Relaxed crystal structures

U4Ru7As6 (Im-3m), relaxed in r2SCAN:
{"group": "Im-3m", "cell": {"a": 8.349}, "sites": [["U", "8c", 0.25, 0.25, 0.25], ["Ru", "2a", 0, 0, 0], ["Ru", "12d", 0.25, 0, 0.5], ["As", "12e", 0.3132, 0, 0]]}

U4Re7Si6 (Im-3m), relaxed in r2SCAN:
{"group": "Im-3m", "cell": {"a": 8.224}, "sites": [["U", "8c", 0.25, 0.25, 0.25], ["Re", "2a", 0, 0, 0], ["Re", "12d", 0.25, 0, 0.5], ["Si", "12e", 0.3115, 0, 0]]}

U4Os7Ge6 (Im-3m), relaxed in r2SCAN:
{"group": "Im-3m", "cell": {"a": 8.348}, "sites": [["U", "8c", 0.25, 0.25, 0.25], ["Os", "2a", 0, 0, 0], ["Os", "12d", 0.25, 0, 0.5], ["Ge", "12e", 0.3102, 0, 0]]}

U4Os7Si6 (Im-3m), relaxed in r2SCAN:
{"group": "Im-3m", "cell": {"a": 8.223}, "sites": [["U", "8c", 0.25, 0.25, 0.25], ["Os", "2a", 0, 0, 0], ["Os", "12d", 0.25, 0, 0.5], ["Si", "12e", 0.3145, 0, 0]]}

U4Os7Si6 (Im-3m), relaxed in PBE:
{"group": "Im-3m", "cell": {"a": 8.208}, "sites": [["U", "8c", 0.25, 0.25, 0.25], ["Os", "2a", 0, 0, 0], ["Os", "12d", 0.25, 0, 0.5], ["Si", "12e", 0.3113, 0, 0]]}

U4Tc7Si6 (Im-3m), relaxed in r2SCAN:
{"group": "Im-3m", "cell": {"a": 8.198}, "sites": [["U", "8c", 0.25, 0.25, 0.25], ["Tc", "2a", 0, 0, 0], ["Tc", "12d", 0.25, 0, 0.5], ["Si", "12e", 0.3123, 0, 0]]}

U4Os7Be6 (Im-3m), relaxed in r2SCAN:
{"group": "Im-3m", "cell": {"a": 7.921}, "sites": [["U", "8c", 0.25, 0.25, 0.25], ["Os", "2a", 0, 0, 0], ["Os", "12d", 0.25, 0, 0.5], ["Be", "12e", 0.3125, 0, 0]]}

U4Ru6Ir7 (C2/m), relaxed in r2SCAN:
{"group": "I2/m", "cell": {"a": 11.603, "b": 4.01, "c": 11.688, "beta": 89.44}, "sites": [["U", "4i", 0.2382, 0, 0.06], ["U", "4i", 0.9432, 0, 0.2395], ["Ir", "2a", 0, 0, 0], ["Ir", "4i", 0.6466, 0, 0.4147], ["Ru", "4i", 0.5862, 0, 0.648], ["Ir", "4i", 0.2924, 0, 0.8249], ["Ir", "4i", 0.1752, 0, 0.293], ["Ru", "4i", 0.8875, 0, 0.4665], ["Ru", "4i", 0.5338, 0, 0.8887]]}

U4Ir7Be6 (Im-3m), relaxed in r2SCAN:
{"group": "Im-3m", "cell": {"a": 8.021}, "sites": [["U", "8c", 0.25, 0.25, 0.25], ["Ir", "2a", 0, 0, 0], ["Ir", "12d", 0.25, 0, 0.5], ["Be", "12e", 0.3233, 0, 0]]}

U4Ir7Be6 (Im-3m), no spin, relaxed in r2SCAN:
{"group": "Im-3m", "cell": {"a": 7.957}, "sites": [["U", "8c", 0.25, 0.25, 0.25], ["Ir", "2a", 0, 0, 0], ["Ir", "12d", 0.25, 0, 0.5], ["Be", "12e", 0.3167, 0, 0]]}

U4Ir7Si6 (Im-3m), relaxed in r2SCAN:
{"group": "Im-3m", "cell": {"a": 8.313}, "sites": [["U", "8c", 0.25, 0.25, 0.25], ["Ir", "2a", 0, 0, 0], ["Ir", "12d", 0.25, 0, 0.5], ["Si", "12e", 0.3229, 0, 0]]}
